Relaxed structures: P63/mmc V2AlC(0001) on P21 HfZrO4(102) [ferroelectric hafnia (210)]

8 cells of V2AlC(0001) on 1 of HfZrO4(102), with [1-100] along [010]; the film is strained by +1.5% and −1.4% in the plane and +0.0% along its normal. The learned potential PET-MAD placed the film on the substrate, for up to three pairs of terminations. DFT then relaxed up to 6 Å on each side of the interface, with the rest of the substrate held and the rest of the film rigid, and the same atoms of each slab alone.

The interface (16 Al, 16 C, 16 Hf, 64 O, 32 V and 16 Zr atoms), relaxed in r2SCAN+rVV10:
160
Lattice="5.0603 0 0 0 11.3636 0 0 0 44.8" pbc="T T F"
O 3.863 0.816 7.127
O 4.167 6.34 7.103
Hf 4.895 10.657 7.793
Zr 2.976 5.015 7.917
O 3.683 9.043 7.893
O 4.101 3.392 8.092
O 1.099 8.945 8.067
O 1.585 3.357 8.176
O 1.571 0.053 8.491
Hf 2.758 1.746 8.526
Zr 4.928 7.431 8.624
O 1.618 6.195 8.829
Zr 2.411 9.535 9.509
O 4.08 5.517 9.641
O 4.12 10.899 9.595
Hf 0.184 3.65 9.786
O 3.896 2.052 10.207
O 3.73 8.04 10.338
O 1.351 1.99 10.421
O 1.188 7.996 10.535
O 1.826 4.446 10.832
Hf 2.453 6.366 10.858
O 1.762 10.671 11.148
Zr 0.037 0.485 11.181
Zr 2.586 2.762 11.937
O 4.407 3.862 11.85
Hf 5.035 8.244 12.203
O 4.311 10.126 12.214
O 3.782 6.528 12.509
O 3.784 1.19 12.714
O 1.254 6.458 12.664
O 1.252 1.119 12.869
O 1.805 8.882 13.142
Hf 2.516 10.784 13.165
O 1.832 3.837 13.48
Zr 5.04 4.938 13.455
Zr 2.51 7.18 14.25
O 4.362 8.28 14.225
Hf 5.046 1.334 14.54
O 4.335 3.236 14.563
O 3.782 10.998 14.836
O 3.784 5.66 15.041
O 1.254 10.928 14.991
O 1.252 5.589 15.195
O 1.805 1.988 15.468
Hf 2.516 3.89 15.492
O 1.832 8.307 15.807
Zr 5.04 9.408 15.782
Zr 2.51 0.286 16.576
O 4.362 1.387 16.551
Hf 5.046 5.804 16.866
O 4.335 7.706 16.89
O 3.782 4.105 17.163
O 1.254 4.034 17.317
O 3.784 10.13 17.367
O 1.252 10.059 17.522
O 1.805 6.458 17.795
Hf 2.516 8.36 17.819
O 1.832 1.414 18.134
Zr 5.04 2.514 18.108
Zr 2.51 4.756 18.903
O 4.362 5.857 18.878
O 4.335 0.813 19.216
Hf 5.046 10.274 19.193
O 3.782 8.575 19.489
O 1.254 8.504 19.644
O 3.784 3.236 19.694
O 1.261 3.178 19.865
Hf 2.508 1.447 20.145
O 1.799 10.925 20.106
O 1.85 5.848 20.504
Zr 0.013 6.97 20.45
Zr 2.537 9.229 21.191
O 4.324 10.373 21.191
Hf 5.019 3.326 21.508
O 4.368 5.249 21.575
O 3.741 1.657 21.823
O 1.242 1.632 21.958
O 3.817 7.688 22.007
O 1.275 7.71 22.149
Hf 2.587 6.032 22.503
O 1.677 4.106 22.723
O 1.693 10.277 22.733
Zr 5.026 0.138 22.813
O 4.302 3.318 23.512
Zr 2.503 2.288 23.638
O 4.288 9.681 23.787
Hf 0.056 7.842 23.916
O 3.948 6.18 24.208
O 1.463 6.355 24.176
O 3.764 0.747 24.375
O 1.227 0.811 24.482
Zr 0.326 4.702 24.505
Hf 2.544 10.502 24.57
O 1.935 3.3 25.421
O 1.702 8.777 25.384
V 1.148 1.661 26.662
V 3.694 0.27 26.827
V 3.591 3.137 26.836
V 3.729 5.965 26.776
V 1.152 7.346 26.79
V 1.163 4.453 26.945
V 3.598 8.776 26.87
V 1.132 10.12 26.936
C 0.284 0.234 27.897
C 2.782 1.669 27.868
C 0.261 3.049 27.905
C 0.273 5.913 27.942
C 2.813 7.328 27.925
C 0.252 8.714 27.944
C 2.856 4.527 27.954
C 2.807 10.2 27.968
V 1.949 0.276 29.012
V 4.496 1.65 29.003
V 1.962 5.929 29.046
V 4.486 7.325 29.047
V 1.96 3.059 29.061
V 4.497 4.495 29.06
V 1.949 8.74 29.091
V 4.482 10.178 29.057
Al 3.626 0.233 31.207
Al 1.095 1.653 31.207
Al 3.626 3.073 31.207
Al 1.095 4.494 31.207
Al 3.626 5.914 31.207
Al 1.095 7.335 31.207
Al 3.626 8.755 31.207
Al 1.095 10.176 31.207
V 1.951 0.233 33.354
V 4.481 1.654 33.354
V 1.951 3.074 33.354
V 4.481 4.495 33.354
V 1.951 5.915 33.354
V 4.481 7.336 33.354
V 1.951 8.756 33.354
V 4.481 10.177 33.354
C 0.268 0.234 34.486
C 2.798 1.654 34.486
C 0.268 3.075 34.486
C 2.798 4.495 34.486
C 0.268 5.916 34.486
C 2.798 7.336 34.486
C 0.268 8.756 34.486
C 2.798 10.177 34.486
V 3.646 0.233 35.608
V 1.115 1.653 35.608
V 3.646 3.074 35.608
V 1.115 4.494 35.608
V 3.646 5.915 35.608
V 1.115 7.335 35.608
V 3.646 8.756 35.608
V 1.115 10.176 35.608
Al 1.974 0.237 37.812
Al 4.504 1.657 37.812
Al 1.974 3.078 37.812
Al 4.504 4.498 37.812
Al 1.974 5.918 37.812
Al 4.504 7.339 37.812
Al 1.974 8.759 37.812
Al 4.504 10.18 37.812

The strained slab of P63/mmc V2AlC(0001) alone (16 Al, 16 C and 32 V atoms), relaxed in r2SCAN+rVV10:
64
Lattice="5.0603 0 0 0 11.3636 0 0 0 24" pbc="T T F"
V 3.76 0.233 6.511
V 1.229 1.653 6.511
V 3.76 3.073 6.511
V 1.229 4.494 6.511
V 3.76 5.914 6.511
V 1.229 7.335 6.511
V 3.76 8.755 6.511
V 1.229 10.176 6.511
C 0.376 0.233 7.553
C 2.906 1.653 7.553
C 0.376 3.074 7.553
C 2.906 4.494 7.553
C 0.376 5.915 7.553
C 2.906 7.335 7.553
C 0.376 8.755 7.553
C 2.906 10.176 7.553
V 2.059 0.233 8.705
V 4.589 1.653 8.705
V 2.059 3.074 8.705
V 4.589 4.494 8.705
V 2.059 5.915 8.705
V 4.589 7.335 8.705
V 2.059 8.756 8.705
V 4.589 10.176 8.705
Al 3.726 0.233 10.872
Al 1.196 1.653 10.872
Al 3.726 3.074 10.872
Al 1.196 4.494 10.872
Al 3.726 5.915 10.872
Al 1.196 7.335 10.872
Al 3.726 8.755 10.872
Al 1.196 10.176 10.872
V 2.051 0.234 13.019
V 4.581 1.654 13.019
V 2.051 3.075 13.019
V 4.581 4.495 13.019
V 2.051 5.915 13.019
V 4.581 7.336 13.019
V 2.051 8.756 13.019
V 4.581 10.177 13.019
C 0.368 0.234 14.152
C 2.898 1.654 14.152
C 0.368 3.075 14.152
C 2.898 4.495 14.152
C 0.368 5.916 14.152
C 2.898 7.336 14.152
C 0.368 8.757 14.152
C 2.898 10.177 14.152
V 3.746 0.233 15.273
V 1.216 1.654 15.273
V 3.746 3.074 15.273
V 1.216 4.495 15.273
V 3.746 5.915 15.273
V 1.216 7.335 15.273
V 3.746 8.756 15.273
V 1.216 10.176 15.273
Al 2.074 0.237 17.478
Al 4.604 1.657 17.478
Al 2.074 3.078 17.478
Al 4.604 4.498 17.478
Al 2.074 5.919 17.478
Al 4.604 7.339 17.478
Al 2.074 8.76 17.478
Al 4.604 10.18 17.478

The interface (16 Al, 16 C, 16 Hf, 64 O, 32 V and 16 Zr atoms), relaxed in r2SCAN+rVV10:
160
Lattice="5.0603 0 0 0 11.3636 0 0 0 44.8" pbc="T T F"
O 3.863 0.816 6.923
O 4.167 6.34 6.899
Hf 4.895 10.657 7.59
Zr 2.976 5.015 7.713
O 3.683 9.043 7.69
O 4.101 3.392 7.889
O 1.099 8.945 7.863
O 1.585 3.357 7.972
O 1.571 0.053 8.287
Hf 2.758 1.746 8.323
Zr 4.928 7.431 8.42
O 1.618 6.195 8.625
Zr 2.411 9.535 9.305
O 4.08 5.517 9.437
O 4.12 10.899 9.391
Hf 0.184 3.65 9.582
O 3.896 2.052 10.004
O 3.73 8.04 10.134
O 1.351 1.99 10.217
O 1.188 7.996 10.332
O 1.826 4.446 10.629
Hf 2.453 6.366 10.655
O 1.762 10.671 10.944
Zr 0.037 0.485 10.977
O 4.407 3.862 11.646
Zr 2.586 2.762 11.734
Hf 5.035 8.244 12
O 4.311 10.126 12.01
O 3.782 6.528 12.305
O 3.784 1.19 12.51
O 1.254 6.458 12.46
O 1.252 1.119 12.665
O 1.805 8.882 12.938
Hf 2.516 10.784 12.961
O 1.832 3.837 13.277
Zr 5.04 4.938 13.251
Zr 2.51 7.18 14.046
O 4.362 8.28 14.021
Hf 5.046 1.334 14.336
O 4.335 3.236 14.359
O 3.782 10.998 14.632
O 3.784 5.66 14.837
O 1.254 10.928 14.787
O 1.252 5.589 14.992
O 1.805 1.988 15.265
Hf 2.516 3.89 15.288
O 1.832 8.307 15.603
Zr 5.04 9.408 15.578
O 4.362 1.387 16.348
Zr 2.51 0.286 16.373
Hf 5.046 5.804 16.663
O 4.335 7.706 16.686
O 3.782 4.105 16.959
O 1.254 4.034 17.114
O 3.784 10.13 17.164
O 1.252 10.059 17.319
O 1.805 6.458 17.591
Hf 2.516 8.36 17.615
O 1.832 1.414 17.93
Zr 5.04 2.514 17.905
Zr 2.51 4.756 18.7
O 4.362 5.857 18.674
O 4.335 0.813 19.013
Hf 5.046 10.274 18.989
O 3.782 8.575 19.286
O 1.254 8.504 19.441
O 3.784 3.236 19.491
O 1.257 3.109 19.735
Hf 2.552 1.457 19.971
O 1.732 10.961 20.001
Zr 0.006 6.942 20.228
O 1.837 5.81 20.301
Zr 2.519 9.208 21.013
O 4.264 10.393 20.978
O 4.336 5.233 21.322
Hf 5.034 3.343 21.384
O 3.797 1.702 21.579
O 3.813 7.697 21.708
O 1.297 7.649 21.936
O 1.258 1.623 22.059
Hf 2.619 5.982 22.337
Zr 4.998 0.065 22.544
O 1.576 4.129 22.592
O 1.65 10.189 22.645
O 4.131 3.509 23.37
O 4.202 9.64 23.549
Zr 2.473 2.338 23.648
Hf 0.194 7.908 23.635
O 3.71 0.736 23.94
O 4.025 6.341 23.858
O 1.5 6.306 24.037
Zr 0.246 4.79 24.467
Hf 2.602 10.405 24.508
O 1.338 0.599 24.889
O 1.35 8.86 25.102
O 1.549 3.32 25.198
Al 1.244 0.474 26.802
Al 1.325 8.912 26.94
Al 1.348 3.298 27.019
Al 3.875 1.951 27.097
Al 3.882 4.653 27.064
Al 1.232 6.108 27.099
Al 3.886 7.474 27.072
Al 3.805 10.34 27.071
V 2.971 0.443 29.118
V 0.46 1.851 29.091
V 2.986 8.934 29.148
V 0.463 10.371 29.061
V 2.986 3.283 29.169
V 0.463 4.686 29.187
V 2.998 6.097 29.163
V 0.463 7.526 29.155
C 4.665 0.427 30.22
C 4.668 8.961 30.25
C 2.134 10.373 30.235
C 2.132 1.849 30.254
C 4.667 3.253 30.28
C 2.138 4.69 30.301
C 4.672 6.111 30.297
C 2.141 7.526 30.278
V 1.276 0.422 31.364
V 3.82 1.832 31.385
V 1.287 3.253 31.4
V 3.821 4.685 31.414
V 1.294 6.116 31.413
V 3.819 7.537 31.403
V 1.283 8.964 31.378
V 3.818 10.377 31.375
Al 2.954 0.427 33.536
Al 0.423 1.847 33.536
Al 2.954 3.268 33.536
Al 0.423 4.688 33.536
Al 2.954 6.108 33.536
Al 0.423 7.529 33.536
Al 2.954 8.949 33.536
Al 0.423 10.37 33.536
V 1.279 0.428 35.689
V 3.809 1.849 35.689
V 1.279 3.269 35.689
V 3.809 4.689 35.689
V 1.279 6.11 35.689
V 3.809 7.53 35.689
V 1.279 8.951 35.689
V 3.809 10.371 35.689
C 4.658 0.428 36.822
C 2.128 1.848 36.822
C 4.658 3.269 36.822
C 2.128 4.689 36.822
C 4.658 6.11 36.822
C 2.128 7.53 36.822
C 4.658 8.951 36.822
C 2.128 10.371 36.822
V 2.977 0.425 37.887
V 0.447 1.846 37.887
V 2.977 3.266 37.887
V 0.447 4.687 37.887
V 2.977 6.107 37.887
V 0.447 7.528 37.887
V 2.977 8.948 37.887
V 0.447 10.368 37.887

The strained slab of P63/mmc V2AlC(0001) alone (16 Al, 16 C and 32 V atoms), relaxed in r2SCAN+rVV10:
64
Lattice="5.0603 0 0 0 11.3636 0 0 0 24" pbc="T T F"
Al 1.329 0.441 6.592
Al 3.859 1.861 6.592
Al 1.329 3.282 6.592
Al 3.859 4.702 6.592
Al 1.329 6.122 6.592
Al 3.859 7.543 6.592
Al 1.329 8.963 6.592
Al 3.859 10.384 6.592
V 3.007 0.441 8.731
V 0.477 1.861 8.731
V 3.007 3.282 8.731
V 0.477 4.702 8.731
V 3.008 6.122 8.731
V 0.477 7.543 8.731
V 3.008 8.963 8.731
V 0.477 10.384 8.731
C 4.685 0.441 9.86
C 2.155 1.861 9.86
C 4.685 3.281 9.86
C 2.155 4.702 9.86
C 4.685 6.122 9.86
C 2.155 7.543 9.86
C 4.685 8.963 9.86
C 2.155 10.384 9.86
V 1.305 0.44 10.985
V 3.835 1.861 10.985
V 1.305 3.281 10.985
V 3.835 4.702 10.985
V 1.305 6.122 10.985
V 3.835 7.543 10.985
V 1.305 8.963 10.985
V 3.835 10.384 10.985
Al 2.973 0.44 13.127
Al 0.443 1.86 13.127
Al 2.973 3.281 13.127
Al 0.443 4.701 13.127
Al 2.973 6.122 13.127
Al 0.443 7.542 13.127
Al 2.973 8.963 13.127
Al 0.443 10.383 13.127
V 1.298 0.442 15.279
V 3.829 1.862 15.279
V 1.298 3.283 15.279
V 3.829 4.703 15.279
V 1.298 6.123 15.279
V 3.829 7.544 15.279
V 1.298 8.964 15.279
V 3.829 10.385 15.279
C 4.677 0.441 16.412
C 2.147 1.862 16.412
C 4.677 3.282 16.412
C 2.147 4.703 16.412
C 4.677 6.123 16.412
C 2.147 7.544 16.412
C 4.677 8.964 16.412
C 2.147 10.384 16.412
V 2.996 0.439 17.477
V 0.466 1.859 17.477
V 2.996 3.28 17.477
V 0.466 4.7 17.477
V 2.996 6.121 17.477
V 0.466 7.541 17.477
V 2.996 8.962 17.477
V 0.466 10.382 17.477
